Computed properties of AuNi2Sn2 (Pmma)

AuNi2Sn2 was derived from CuCo2Sn2 (Pmma; itself a constructed crystal) by replacing Cu by Au, then replacing Co by Ni.

Method
VASP relaxed the cell in r2SCAN, with PBE PAW potentials (Ni, Sn_d, Au), a 450 eV cutoff, Gaussian smearing of 0.1 eV. A copy was also relaxed with PBEsol (VASP) and the machine-learned potential PET-OMat-S.

Computing times, on virtual CPUs of a shared Intel Xeon server
Method | k-points | One run
r2SCAN (VASP) | 6×8×5 | 2.5 min on 8 CPUs
PBEsol (VASP) | 6×8×5 | 2.4 min on 2 CPUs
TM (VASP) | 6×8×5 | 3.3 min on 6 CPUs
SCAN (VASP) | 6×8×5 | 7.5 min on 2 CPUs
PET-OMat-S | n/a | under 1 s on 1 CPU
One run is the wall time to compute the 10-atom cell from scratch, at fixed geometry with those k-points, plus any analysis of its bands, orbitals and charges, which differs between methods.

The properties listed below are for a state with no moment on Ni. The density of states is a broadened average over interpolated bands, and can be 20% or more from the value at the Fermi level itself.

Structure
The crystal is orthorhombic (Pmma). Its primitive cell in extended XYZ format, in Å:
10
Lattice="0 0 5.4371 4.2101 0 0 0 7.2722 0" pbc="T T T"
Ni 0 0 2.719
Ni 0 0 0
Ni 0 2.309 4.078
Ni 0 4.963 1.359
Au 2.105 3.636 2.719
Au 2.105 3.636 0
Sn 0 5.062 4.078
Sn 0 2.21 1.359
Sn 2.105 0.821 4.078
Sn 2.105 6.452 1.359

Stability
At 0 K, PET-OMat-S finds no imaginary vibration in a supercell of 40 atoms.

Properties
Property | Method and value
Formation energy (eV/atom) | r2SCAN gives −0.171, PBEsol gives −0.269, PET-OMat-S gives −0.211
Volume per atom (Å³) | r2SCAN gives 16.65, PBEsol gives 16.35, PET-OMat-S gives 17.07
Bulk modulus (GPa) | PET-OMat-S gives 118
Density of states at E_F (states/eV per atom) | r2SCAN gives 0.41, PBEsol gives 0.43

It has no band gap in r2SCAN, and the states at the Fermi level are mainly Ni d.